Relaxed surfaces of CuAg4Li5Sc6In4O20 (C2/m)

Miller indices refer to the conventional cell with roughly a = 5.5 Å, b = 15.9 Å, c = 11.1 Å, beta = 89.9°. A slab's termination, or an adsorbate's site, needn't be the most stable one. Unless it was free, the lattice is the bulk crystal's, which may come from another functional.

A (203) slab (20 Ag, 5 Cu, 20 In, 25 Li, 100 O and 30 Sc atoms), relaxed in r2SCAN with the first 80 atoms held:
200
Lattice="15.8888 0 0 7.9444 13.8401 0 0 0 25.0095" pbc="T T F"
Ag 4.752 4.039 10.928
Cu 7.944 4.039 10.928
Ag 11.137 4.039 10.928
Ag 14.312 4.039 10.928
Ag 17.466 4.039 10.928
O 6.345 0.721 11.942
O 9.544 0.721 11.942
O 3.235 0.763 11.871
O 12.654 0.763 11.871
O 15.889 0.924 11.994
In 6.351 7.048 12.036
In 9.538 7.048 12.036
Sc 15.889 7.059 12.021
O 7.944 8.542 11.968
O 14.334 8.508 12.013
O 17.444 8.508 12.013
O 11.164 8.567 11.987
O 20.613 8.567 11.987
Li 6.389 10.143 12.034
Li 9.5 10.143 12.034
Li 12.659 10.143 12.034
Li 15.889 10.143 12.034
Li 19.119 10.143 12.034
In 9.538 13.238 12.031
Sc 12.712 13.18 11.992
Sc 15.889 13.226 12.046
Sc 19.066 13.18 11.992
In 22.24 13.238 12.031
O 7.944 5.521 12.073
O 14.289 5.724 12.125
O 17.489 5.724 12.125
Sc 12.712 7.106 12.075
Sc 19.066 7.106 12.075
O 7.944 11.743 12.1
O 11.164 11.718 12.08
O 20.613 11.718 12.08
O 14.334 11.777 12.054
O 17.444 11.777 12.054
O 4.71 5.682 12.196
O 11.179 5.682 12.196
Ag 3.193 2.406 13.139
Ag 6.368 2.406 13.139
Ag 9.521 2.406 13.139
Ag 12.696 2.406 13.139
Cu 15.889 2.406 13.139
O 12.654 12.97 14.081
O 19.123 12.97 14.081
Sc 7.944 5.426 14.231
In 14.295 5.414 14.247
In 17.483 5.414 14.247
O 6.389 6.875 14.223
O 9.5 6.875 14.223
O 12.669 6.934 14.197
O 15.889 6.909 14.178
O 19.109 6.934 14.197
Li 7.944 8.509 14.244
Li 11.174 8.509 14.244
Li 14.333 8.509 14.244
Li 17.444 8.509 14.244
Li 20.603 8.509 14.244
Sc 11.122 11.546 14.202
Sc 20.656 11.546 14.202
In 14.295 11.604 14.241
In 17.483 11.604 14.241
O 9.544 12.928 14.153
O 22.233 12.928 14.153
O 15.889 13.131 14.204
O 15.889 3.888 14.284
O 6.345 4.091 14.335
O 9.544 4.091 14.335
Sc 4.767 5.472 14.286
Sc 11.122 5.472 14.286
O 6.389 10.144 14.265
O 9.5 10.144 14.265
O 12.669 10.085 14.291
O 15.889 10.11 14.31
O 19.109 10.085 14.291
Sc 7.944 11.593 14.257
O 3.235 4.049 14.407
O 12.654 4.049 14.407
O 3.247 3.973 7.398
O 12.642 3.973 7.398
O 6.35 3.917 7.495
O 9.539 3.917 7.495
O 3.174 1.175 7.718
O 6.381 1.213 7.694
O 9.508 1.213 7.694
O 12.715 1.175 7.718
O 15.889 1.345 7.672
Sc 4.792 2.673 7.665
Sc 7.944 2.733 7.741
Sc 11.097 2.673 7.665
In 1.601 2.779 7.687
In 14.288 2.779 7.687
O 15.889 4.175 7.72
O 7.944 9.051 7.722
O 14.306 9.089 7.681
O 17.472 9.089 7.681
In 6.338 10.438 7.694
In 9.551 10.438 7.694
O 11.178 11.843 7.725
O 20.599 11.843 7.725
O 7.944 11.863 7.687
Li 9.762 13.241 7.69
Li 22.015 13.241 7.69
O 11.169 9.061 7.776
O 20.608 9.061 7.776
Sc 12.748 10.399 7.776
Sc 15.889 10.406 7.777
Sc 19.03 10.399 7.776
O 14.315 11.805 7.795
O 17.463 11.805 7.795
Li 12.811 13.169 7.8
Li 15.889 13.199 7.806
Li 18.967 13.169 7.8
Ag 3.224 5.598 8.684
Ag 6.36 5.587 8.7
Ag 9.529 5.587 8.7
Ag 12.664 5.598 8.684
Cu 15.889 5.597 8.845
Sc 3.165 0.945 9.739
Sc 12.724 0.945 9.739
Sc 15.889 0.998 9.745
O 4.705 2.392 9.696
O 11.184 2.392 9.696
In 14.285 8.615 9.728
In 17.493 8.615 9.728
Sc 7.944 8.708 9.729
Sc 11.095 8.683 9.744
Sc 20.682 8.683 9.744
In 6.349 0.998 9.8
In 9.54 0.998 9.8
O 1.603 2.33 9.814
O 14.286 2.33 9.814
O 7.944 2.545 9.839
O 12.68 10.164 9.842
O 19.098 10.164 9.842
Li 11.139 11.657 9.849
Li 14.298 11.691 9.845
Li 17.48 11.691 9.845
Li 20.638 11.657 9.849
Li 7.944 11.781 9.777
O 15.889 7.113 9.907
O 6.363 7.284 9.9
O 9.526 7.284 9.9
O 6.354 10.115 9.922
O 9.535 10.115 9.922
O 15.889 10.135 9.862
O 12.677 13.343 9.931
O 19.101 13.343 9.931
O 9.494 13.402 9.877
O 22.284 13.402 9.877
O 12.662 7.233 9.984
O 19.116 7.233 9.984
O 15.889 13.367 9.964
Cu 7.944 0.84 15.241
Ag 1.483 0.95 15.204
Ag 14.406 0.95 15.204
Ag 4.653 0.859 15.304
Ag 11.236 0.859 15.304
Li 15.889 6.953 16.248
Sc 15.889 3.731 16.343
Li 6.047 6.945 16.348
Li 9.842 6.945 16.348
Li 12.812 7 16.254
Li 18.965 7 16.254
Sc 12.736 9.825 16.307
Sc 15.889 9.829 16.334
Sc 19.042 9.825 16.307
In 6.341 3.667 16.411
In 9.548 3.667 16.411
Sc 3.165 3.793 16.404
Sc 12.724 3.793 16.404
O 14.325 5.232 16.406
O 17.452 5.232 16.406
O 4.738 5.26 16.395
O 11.151 5.26 16.395
O 11.199 8.467 16.417
O 14.318 8.532 16.359
O 17.459 8.532 16.359
O 20.578 8.467 16.417
In 6.33 9.83 16.4
In 9.559 9.83 16.4
O 11.168 11.262 16.412
O 20.61 11.262 16.412
O 7.944 2.187 16.468
O 7.944 5.054 16.468
O 7.944 8.521 16.535
O 14.3 11.267 16.47
O 17.478 11.267 16.47
O 7.944 11.364 16.481
O 1.593 2.508 16.596
O 14.296 2.508 16.596
O 4.702 2.421 16.702
O 11.187 2.421 16.702
Cu 7.944 13.189 16.801
Ag 14.428 13.386 16.918
Ag 17.35 13.386 16.918
Ag 10.7 13.281 17.028
Ag 21.077 13.281 17.028

A (130) slab (12 Ag, 3 Cu, 12 In, 15 Li, 60 O and 18 Sc atoms), relaxed in r2SCAN with the first 44 atoms held:
120
Lattice="11.1306 0 0 -0.0148 11.4499 0 0 0 27.5916" pbc="T T F"
In 3.066 3.503 11.756
O 6.881 3.569 11.766
O 4.221 8.307 12.012
In 8.035 8.373 12.022
O 2.065 1.686 12.284
Li 5.555 1.717 12.308
O 9.046 1.743 12.339
Ag 11.121 1.743 12.281
Sc 3.061 6.601 12.528
O 6.875 6.586 12.514
O 4.262 0.031 12.759
Sc 7.96 11.449 12.786
O 9.05 4.797 13.011
Ag 11.116 4.844 13.024
Li 5.551 4.858 13.009
O 2.051 4.858 13.071
In 3.057 9.672 13.274
O 6.871 9.685 13.34
Sc 7.97 3.081 13.549
O 4.257 3.055 13.582
O 1.852 7.89 13.77
Li 5.546 7.917 13.796
O 9.239 7.943 13.821
Cu 11.111 7.917 13.796
Sc 3.136 1.303 14.043
O 6.849 1.329 14.009
O 4.221 6.149 14.252
In 8.035 6.161 14.317
O 9.04 10.975 14.521
O 2.041 11.037 14.58
Li 5.541 10.975 14.583
Ag 11.106 10.99 14.567
Sc 3.131 4.385 14.805
O 6.844 4.352 14.833
O 4.216 9.248 15.078
Sc 8.03 9.232 15.063
O 2.06 2.641 15.253
Ag 11.116 2.641 15.311
Li 5.551 2.666 15.284
O 9.041 2.698 15.308
In 3.057 7.461 15.57
O 6.871 7.527 15.58
O 4.225 0.815 15.826
In 8.04 0.881 15.836
O 4.252 1.124 7.674
In 3.03 11.047 8.061
O 8.944 9.122 8.443
O 1.969 9.375 8.36
O 4.356 4.261 8.506
Ag 11.012 9.355 8.469
Sc 3.391 2.597 8.769
O 8.978 0.886 9.094
Sc 7.923 7.489 9.132
O 4.294 7.563 9.217
Li 5.339 9.047 9.224
O 1.991 0.983 9.298
Ag 11.047 0.957 9.281
In 3.314 5.732 9.428
Li 5.406 0.683 9.673
O 6.915 5.885 9.681
Sc 8.269 10.565 9.689
O 4.242 10.485 9.829
O 1.959 3.948 9.899
Li 5.65 4.438 9.99
Cu 0.104 3.891 10.115
Sc 2.937 8.728 10.118
O 9.391 3.945 10.168
O 6.901 8.89 10.165
O 4.268 2.048 10.531
In 8.206 2.233 10.475
O 2.051 6.963 10.702
O 9.09 7.06 10.683
Ag 0.009 6.987 10.789
O 6.925 0.423 10.898
Li 5.534 6.955 10.911
Sc 3.026 0.397 11.032
Sc 8.117 5.218 11.165
O 4.276 5.287 11.363
O 2.024 10.087 11.456
Ag 11.11 10.103 11.535
O 9.054 10.18 11.5
Li 5.451 10.067 11.66
Li 5.64 5.767 15.932
O 2.037 5.653 16.092
O 9.068 5.747 16.135
Ag 11.111 5.731 16.057
O 6.815 10.546 16.229
Sc 2.975 10.616 16.427
Sc 8.08 3.987 16.56
O 4.181 3.96 16.693
Li 5.558 8.879 16.681
Ag 11.082 8.847 16.803
O 2.001 8.774 16.909
O 9.041 8.87 16.89
In 2.9 2.151 17.117
O 6.838 2.336 17.06
O 1.715 0.438 17.424
O 4.19 6.944 17.426
Cu 11.002 0.493 17.477
Sc 8.154 7.106 17.474
Li 5.441 11.396 17.601
O 9.147 0.436 17.693
O 6.849 5.349 17.763
Li 5.7 3.701 17.918
Sc 2.822 5.269 17.902
O 4.176 9.949 17.911
In 7.777 10.101 18.164
Ag 0.059 3.426 18.31
O 9.115 3.401 18.294
Li 5.753 6.786 18.367
O 6.797 8.27 18.375
O 2.128 3.498 18.498
Sc 3.168 8.345 18.46
Sc 7.715 1.787 18.823
O 6.75 0.123 19.086
Ag 0.079 6.479 19.123
O 2.147 6.712 19.148
O 9.123 6.458 19.232
In 8.061 4.786 19.531
O 6.854 3.259 19.918

A (203) slab (20 Ag, 5 Cu, 20 In, 25 Li, 100 O and 30 Sc atoms), relaxed in r2SCAN with the first 75 atoms held:
200
Lattice="15.8888 0 0 7.9444 13.8401 0 0 0 26.1543" pbc="T T F"
O 3.235 0.763 11.748
O 12.654 0.763 11.748
O 6.345 0.721 11.819
O 9.544 0.721 11.819
O 7.944 8.542 11.844
O 15.889 0.924 11.871
O 7.944 5.521 11.95
In 6.351 7.048 11.913
In 9.538 7.048 11.913
Sc 15.889 7.059 11.898
O 14.334 8.508 11.89
O 17.444 8.508 11.89
O 11.164 8.567 11.864
O 20.613 8.567 11.864
Li 6.389 10.143 11.91
Li 9.5 10.143 11.91
Li 12.659 10.143 11.91
Li 15.889 10.143 11.91
Li 19.119 10.143 11.91
O 14.334 11.777 11.931
O 17.444 11.777 11.931
In 9.538 13.238 11.908
Sc 12.712 13.18 11.868
Sc 15.889 13.226 11.923
Sc 19.066 13.18 11.868
In 22.24 13.238 11.908
O 14.289 5.724 12.002
O 17.489 5.724 12.002
Sc 12.712 7.106 11.952
Sc 19.066 7.106 11.952
O 7.944 11.743 11.976
O 11.164 11.718 11.957
O 20.613 11.718 11.957
O 4.71 5.682 12.073
O 11.179 5.682 12.073
Ag 3.193 2.406 13.016
Ag 6.368 2.406 13.016
Ag 9.521 2.406 13.016
Ag 12.696 2.406 13.016
Cu 15.889 2.406 13.016
O 9.544 12.928 14.029
O 22.233 12.928 14.029
O 12.654 12.97 13.958
O 19.123 12.97 13.958
Sc 7.944 5.426 14.108
In 14.295 5.414 14.123
In 17.483 5.414 14.123
O 6.389 6.875 14.1
O 9.5 6.875 14.1
O 12.669 6.934 14.074
O 15.889 6.909 14.055
O 19.109 6.934 14.074
Li 7.944 8.509 14.121
Li 11.174 8.509 14.121
Li 14.333 8.509 14.121
Li 17.444 8.509 14.121
Li 20.603 8.509 14.121
O 6.389 10.144 14.141
O 9.5 10.144 14.141
Sc 11.122 11.546 14.079
Sc 20.656 11.546 14.079
Sc 7.944 11.593 14.134
In 14.295 11.604 14.118
In 17.483 11.604 14.118
O 15.889 13.131 14.081
O 15.889 3.888 14.16
O 6.345 4.091 14.212
O 9.544 4.091 14.212
Sc 4.767 5.472 14.163
Sc 11.122 5.472 14.163
O 12.669 10.085 14.167
O 15.889 10.11 14.187
O 19.109 10.085 14.167
O 3.235 4.049 14.284
O 12.654 4.049 14.284
O 15.889 4.466 7.998
Ag 13.457 5.469 8.755
Ag 18.321 5.469 8.755
Cu 15.889 5.93 8.827
Ag 6.482 5.251 9.23
Ag 9.407 5.251 9.23
O 4.701 2.38 9.443
O 11.188 2.38 9.443
O 1.624 2.234 9.627
O 14.264 2.234 9.627
Sc 3.158 0.999 9.733
Sc 12.731 0.999 9.733
In 6.336 1.148 9.737
In 9.553 1.148 9.737
O 7.944 2.627 9.691
O 6.363 7.365 9.699
O 9.526 7.365 9.699
O 12.619 10.195 9.748
O 15.889 10.23 9.685
O 19.158 10.195 9.748
O 15.889 13.601 9.716
Sc 15.889 1.106 9.793
O 12.67 7.368 9.776
O 19.108 7.368 9.776
O 15.889 7.47 9.784
Sc 7.944 8.829 9.811
Sc 11.117 8.791 9.835
Sc 20.661 8.791 9.835
In 14.268 8.87 9.759
In 17.51 8.87 9.759
O 6.365 10.097 9.797
O 9.524 10.097 9.797
Li 14.028 11.722 9.779
Li 17.75 11.722 9.779
O 9.515 13.358 9.759
O 12.721 13.376 9.782
O 19.057 13.376 9.782
O 22.263 13.358 9.759
Li 10.967 11.632 9.884
Li 20.811 11.632 9.884
Li 7.944 11.762 9.871
Ag 14.406 3.934 10.835
Ag 17.372 3.934 10.835
Ag 4.578 3.983 10.792
Ag 11.311 3.983 10.792
Cu 7.944 3.972 10.913
Ag 1.547 0.79 15.204
Ag 4.729 0.752 15.229
Cu 7.944 0.758 15.228
Ag 11.16 0.752 15.229
Ag 14.342 0.79 15.204
Li 15.889 7.026 16.066
O 4.732 5.308 16.241
O 7.944 5.293 16.203
O 11.157 5.308 16.241
Sc 15.889 9.974 16.198
O 11.197 11.388 16.194
O 20.581 11.388 16.194
O 7.944 2.255 16.328
In 6.35 3.784 16.319
In 9.539 3.784 16.319
O 14.321 5.297 16.316
O 17.457 5.297 16.316
Li 12.537 6.847 16.282
Li 19.241 6.847 16.282
Li 6.434 6.925 16.264
Li 9.455 6.925 16.264
O 7.944 8.502 16.299
O 11.185 8.478 16.338
O 20.593 8.478 16.338
O 14.329 11.337 16.287
O 17.448 11.337 16.287
O 7.944 11.517 16.256
O 1.585 2.502 16.356
O 14.304 2.502 16.356
Sc 3.162 3.831 16.374
Sc 12.727 3.831 16.374
Sc 15.889 3.864 16.434
O 14.413 8.542 16.371
O 17.365 8.542 16.371
In 6.35 10.043 16.403
In 9.539 10.043 16.403
Sc 12.706 9.99 16.417
Sc 19.072 9.99 16.417
O 4.703 2.406 16.462
O 11.185 2.406 16.462
Cu 7.944 13.045 17.312
Ag 14.317 13.11 17.435
Ag 17.461 13.11 17.435
Ag 11.157 13.06 17.476
Ag 20.621 13.06 17.476
Li 5.092 5.386 18.345
Li 7.944 5.43 18.307
Li 10.797 5.386 18.345
Sc 7.944 2.117 18.425
O 3.206 3.607 18.446
O 12.683 3.607 18.446
O 6.37 3.652 18.441
O 9.519 3.652 18.441
O 6.402 6.851 18.364
O 9.487 6.851 18.364
Sc 4.869 8.23 18.375
Sc 11.019 8.23 18.375
Sc 7.944 8.257 18.375
O 12.667 9.585 18.417
O 19.11 9.585 18.417
O 15.889 0.618 18.464
In 1.588 2.002 18.459
In 14.301 2.002 18.459
Sc 4.784 2.124 18.486
Sc 11.105 2.124 18.486
O 15.889 3.47 18.516
O 12.553 6.731 18.524
O 19.224 6.731 18.524
In 14.092 8.11 18.484
In 17.686 8.11 18.484
O 6.359 9.565 18.464
O 9.53 9.565 18.464
O 6.37 0.923 18.688
O 9.518 0.923 18.688
Li 13.609 5.184 18.686
Li 18.169 5.184 18.686
O 3.252 0.84 18.783
O 12.637 0.84 18.783
O 15.889 7.667 19.228

A (111) slab (12 Ag, 3 Cu, 12 In, 15 Li, 60 O and 18 Sc atoms), relaxed in r2SCAN with the first 49 atoms held:
120
Lattice="8.4064 0 0 -1.7907 12.2752 0 0 0 29.452" pbc="T T F"
Li 2.447 10.304 11.91
O 4.21 8.958 12.16
O 1.741 2.071 12.324
In 6.025 7.749 12.314
In 3.599 1.013 12.428
Cu 4.812 4.381 12.371
O -0.523 6.691 12.418
O 3.623 12.079 12.581
Li 5.387 10.733 12.832
O -1.153 9.43 13.101
O 4.799 2.699 13.194
Sc 0.617 8.251 13.228
Ag -0.577 4.821 13.317
In 6.611 1.452 13.373
O 2.389 7.145 13.414
O 0.05 0.219 13.55
Li -0.034 11.168 13.769
O 1.861 9.816 14.006
O 7.855 2.963 14.242
Sc 3.614 8.632 14.213
Sc 1.205 1.825 14.34
Ag 2.423 5.259 14.259
O 5.413 7.586 14.363
O 3.027 0.708 14.524
Li 3.018 11.614 14.726
O 4.8 10.245 14.928
O 2.414 3.366 15.09
Sc 6.622 9.127 15.112
Sc 4.213 2.32 15.239
Ag 5.403 5.693 15.193
O -0.028 7.99 15.21
O 5.966 1.136 15.446
Li 6.07 12.059 15.684
O -0.629 10.733 15.902
O 5.438 3.807 16.038
Ag -0.002 6.131 16.135
In 1.216 9.5 16.08
Sc 7.21 2.701 16.224
O 3.028 8.253 16.258
O 0.574 1.522 16.351
Li 2.44 0.219 16.62
O 2.413 11.148 16.871
O -0.056 4.261 17.034
In 4.228 9.939 17.024
In 1.802 3.203 17.138
Cu 3.015 6.571 17.081
O 6.086 8.881 17.128
O 3.617 1.994 17.292
Li 5.38 0.648 17.542
O 6.422 7.109 7.541
O 1.192 4.686 7.571
In -0.438 5.865 7.629
O 6.673 0.343 8.431
Li -0.78 8.632 8.355
O 0.821 7.391 8.531
Cu 6.869 2.166 8.643
Sc 2.476 5.986 8.631
Ag 1.124 2.862 8.658
O 4.22 5.044 8.673
O -0.147 10.469 8.734
In 6.639 11.67 8.724
Sc 5.451 6.569 9.268
Li 2.011 8.909 9.346
O 3.648 7.669 9.371
O 1.285 0.916 9.495
Ag 4.283 3.152 9.529
O 7.241 5.427 9.617
Sc 1.165 11.802 9.721
O 2.882 10.749 9.964
O 6.667 8.133 10.25
O 4.17 1.172 10.274
Li 4.515 9.437 10.27
Sc 5.912 0.031 10.455
O 1.782 5.75 10.503
Sc 0.034 6.969 10.461
Ag 7.169 3.64 10.628
O 5.951 11.226 10.745
Li -0.829 9.887 11.093
O 1.224 8.516 11.215
O 7.174 1.652 11.279
In 3.068 7.217 11.427
Sc 0.55 0.587 11.522
Ag 1.83 3.931 11.463
O 4.885 6.052 11.518
O 0.512 11.629 11.605
O 5.516 11.597 17.787
O 2.956 4.889 17.877
Ag 6.025 7.036 18.023
Sc -1.112 10.379 17.98
In 4.759 3.723 18.056
O 6.597 2.443 18.19
O 0.654 9.311 18.155
Li 0.288 1.055 18.454
O 0.059 12.007 18.65
O 6.046 5.195 18.935
Ag 0.649 7.39 18.947
Sc 7.798 3.992 19.011
Sc 1.877 10.859 19.132
Li 3.344 1.444 19.196
O 1.158 2.825 19.177
O 3.669 9.767 19.157
O 4.963 0.211 19.454
Sc 4.866 11.433 19.695
O 0.584 5.518 19.83
Ag 3.641 7.772 19.864
O 6.531 10.061 19.943
Li 5.817 2.004 20.119
O 4.172 3.264 20.078
Sc 2.363 4.375 20.202
O 7.97 0.513 20.637
O 3.608 5.884 20.749
Sc 5.348 4.966 20.825
Ag 6.603 8.101 20.773
In -0.601 11.585 20.752
O 7.007 3.554 20.907
O 1.166 10.782 20.998
Li 0.177 2.318 21.127
In -0.148 5.106 21.819
O 1.387 3.842 21.915
O 6.614 6.257 21.869

A (110) slab (8 Ag, 2 Cu, 8 In, 10 Li, 40 O and 12 Sc atoms), relaxed in r2SCAN with the first 32 atoms held:
80
Lattice="8.4064 0 0 0.0065 11.1306 0 0 0 25.5867" pbc="T T F"
O 2.441 4.266 10.942
Sc 2.405 7.978 10.924
Li 0.575 5.56 11.249
O 0.633 9.059 11.223
O 0.601 2.061 11.304
Ag 0.598 11.125 11.256
Sc 7.208 3.072 11.612
O 7.217 6.886 11.592
O 5.455 4.232 11.925
In 5.403 8.046 11.964
O 3.567 2.068 12.243
Li 3.56 5.558 12.282
O 3.545 9.049 12.318
Ag 3.598 11.124 12.294
Sc 1.81 3.14 12.635
O 1.854 6.852 12.645
O 8.394 4.23 12.942
In 0.009 8.045 13.006
O 6.622 1.863 13.303
Li 6.612 5.557 13.338
Cu 6.616 11.122 13.338
O 6.603 9.25 13.373
In 4.81 3.068 13.67
O 4.831 6.883 13.734
O 2.965 4.261 14.031
Sc 3.009 7.973 14.041
O 1.274 2.064 14.358
Li 1.258 5.555 14.394
O 1.252 9.045 14.433
Ag 1.227 11.12 14.382
In 7.822 3.067 14.712
O 7.77 6.881 14.751
O 3.537 7.063 7.437
Li 4.07 5.308 7.716
In 1.884 8.135 7.928
O 8.31 1.908 8.087
O 0.232 9.347 8.118
Cu 0.103 0.054 8.196
In 6.637 2.984 8.554
O 5.057 4.204 8.78
Li 8.083 5.798 8.847
O 6.594 6.899 8.753
Sc 4.827 7.798 8.908
O 3.05 2.112 9.103
Ag 3.002 0.051 9.308
O 3.154 9.103 9.306
In 1.245 2.936 9.506
O 1.052 6.954 9.51
Sc 7.775 8.245 9.746
O 7.948 4.199 9.805
O 5.952 9.11 10.117
Ag 5.972 0.005 10.33
O 5.969 2.051 10.307
Li 5.952 5.659 10.38
Sc 4.159 3.207 10.464
O 4.211 6.853 10.587
O 6.01 4.243 15
Li 4.178 5.45 15.189
Sc 6.044 7.96 15.197
Ag 4.282 11.103 15.347
O 4.198 9.054 15.369
O 4.296 2.008 15.538
O 2.292 6.83 15.713
Sc 2.463 2.855 15.921
Sc 0.559 8.13 16.067
O 0.74 4.159 16.206
Ag 7.225 11.081 16.294
O 7.27 9.029 16.416
O 7.119 2.034 16.487
Sc 5.406 3.378 16.752
Li 2.142 5.313 16.755
O 3.634 4.252 16.868
O 5.224 6.95 16.885
In 3.542 8.001 17.077
O 1.574 1.919 17.532
Ag 1.715 10.981 17.457
O 1.81 8.863 17.621
Sc 8.331 3.076 17.66
Li 6.108 5.833 17.995
O 6.683 4.114 18.146
